Relaxed structures from a DFT study of the coincidence interface of Al3Sc(111) with N-terminated TiN(111)

They can include metastable forms and reference structures, such as a clean host or a free molecule. Learned potentials proposed many of the starting structures, and made any amorphous part.

A slab (Al54N48Sc18Ti36), relaxed in r2SCAN with the first 36 atoms held:
156
Lattice="8.6688 5.0049 0 -8.6688 5.0049 0 0 0 32.5889" pbc="T T F"
Ti -7.231 4.177 14.047
Ti -1.451 4.177 14.047
Ti 4.328 4.177 14.047
Ti -2.889 1.67 14.08
Ti -0.014 1.67 14.08
Ti 2.89 1.67 14.08
Ti -4.341 4.185 14.08
Ti 1.438 4.185 14.08
Ti 7.217 4.185 14.08
Ti -2.903 6.675 14.08
Ti 0.001 6.675 14.08
Ti 2.876 6.675 14.08
N -1.451 2.543 15.38
N 4.328 2.543 15.38
N -8.645 4.993 15.38
N -5.816 4.993 15.38
N -2.866 4.993 15.38
N -0.037 4.993 15.38
N 2.913 4.993 15.38
N 5.742 4.993 15.38
N 1.438 7.548 15.38
N -4.341 2.508 15.521
N 1.438 2.508 15.521
N -1.451 7.513 15.521
Al -5.83 3.368 16.514
Al -2.852 3.368 16.514
Al -0.051 3.368 16.514
Al 2.928 3.368 16.514
Al 5.728 3.368 16.514
Al -7.231 5.793 16.514
Al -1.451 5.793 16.514
Al 4.328 5.793 16.514
Al 0.038 8.373 16.514
Sc -1.451 0.84 16.702
Sc -4.341 5.845 16.702
Sc 1.438 5.845 16.702
Sc -7.231 4.177 6.453
Sc -1.451 4.177 6.453
Sc 4.328 4.177 6.453
Al -2.95 1.705 6.689
Al 0.048 1.705 6.689
Al 2.829 1.705 6.689
Al -4.341 4.114 6.689
Al 1.438 4.114 6.689
Al -2.842 6.71 6.689
Al -0.061 6.71 6.689
Al 2.937 6.71 6.689
Al -1.451 9.119 6.689
N -0.037 0.023 7.78
N -4.341 2.508 7.843
N -1.451 2.473 7.78
N 1.438 2.508 7.843
N -5.756 5.028 7.78
N -2.926 5.028 7.78
N 0.024 5.028 7.78
N 2.853 5.028 7.78
N 5.803 5.028 7.78
N -4.341 7.478 7.78
N -1.451 7.513 7.843
N 1.438 7.478 7.78
Ti -1.451 0.84 9.104
Ti -5.797 3.349 9.139
Ti -2.885 3.349 9.139
Ti -0.018 3.349 9.139
Ti 2.894 3.349 9.139
Ti 5.762 3.349 9.139
Ti -7.231 5.832 9.139
Ti -4.341 5.845 9.104
Ti -1.451 5.832 9.139
Ti 1.438 5.845 9.104
Ti 4.328 5.832 9.139
Ti 0.005 8.354 9.139
N -2.896 1.674 10.351
N -0.007 1.674 10.351
N 2.883 1.674 10.351
N -7.231 4.177 10.351
N -4.341 4.177 10.351
N -1.451 4.177 10.351
N 1.438 4.177 10.351
N 4.328 4.177 10.351
N 7.217 4.177 10.351
N -2.896 6.679 10.351
N -0.006 6.679 10.351
N 2.883 6.679 10.351
Ti -0.004 0.004 11.602
Ti -4.341 2.508 11.608
Ti -1.451 2.511 11.602
Ti 1.438 2.508 11.608
Ti 4.328 2.511 11.602
Ti -5.788 5.009 11.602
Ti -2.894 5.009 11.602
Ti -0.009 5.009 11.602
Ti 2.886 5.009 11.602
Ti 5.77 5.009 11.602
Ti -1.451 7.513 11.608
Ti 1.438 7.516 11.602
N 1.438 0.847 12.849
N -5.779 3.339 12.849
N -2.902 3.339 12.849
N 0 3.339 12.849
N 2.877 3.339 12.849
N 5.779 3.339 12.849
N -1.451 5.852 12.849
N 4.328 5.852 12.849
N -0.013 8.344 12.849
N -1.451 0.84 12.86
N -4.341 5.845 12.86
N 1.438 5.845 12.86
Al -2.908 1.681 18.982
Al 0.005 1.681 18.982
Al 2.871 1.681 18.982
Sc -7.231 4.177 18.954
Al -4.341 4.163 18.982
Sc -1.451 4.177 18.954
Al 1.438 4.163 18.982
Sc 4.328 4.177 18.954
Al -2.884 6.686 18.982
Al -0.018 6.686 18.982
Al 2.895 6.686 18.982
Al -1.451 9.168 18.982
Sc -4.341 2.508 21.337
Sc 1.438 2.508 21.337
Sc -1.451 7.513 21.337
Al -0.001 0.002 21.353
Al -1.451 2.515 21.353
Al 4.328 2.515 21.353
Al -5.791 5.007 21.353
Al -2.89 5.007 21.353
Al -0.012 5.007 21.353
Al 2.889 5.007 21.353
Al 5.767 5.007 21.353
Al 1.438 7.52 21.353
Sc -1.451 0.84 23.686
Al 1.438 0.865 23.749
Al -5.764 3.33 23.749
Al -2.918 3.33 23.749
Al 0.015 3.33 23.749
Al 2.861 3.33 23.749
Sc -4.341 5.845 23.686
Sc 1.438 5.845 23.686
Al -1.451 5.87 23.749
Al 4.328 5.87 23.749
Al -2.874 8.335 23.749
Al -0.028 8.335 23.749
Sc -7.231 4.177 26.043
Sc -1.451 4.177 26.043
Sc 4.328 4.177 26.043
Al -2.92 1.688 26.207
Al 0.018 1.688 26.207
Al 2.859 1.688 26.207
Al -4.341 4.149 26.207
Al 1.438 4.149 26.207
Al -2.872 6.693 26.207
Al -0.031 6.693 26.207
Al 2.907 6.693 26.207
Al -1.451 9.154 26.207
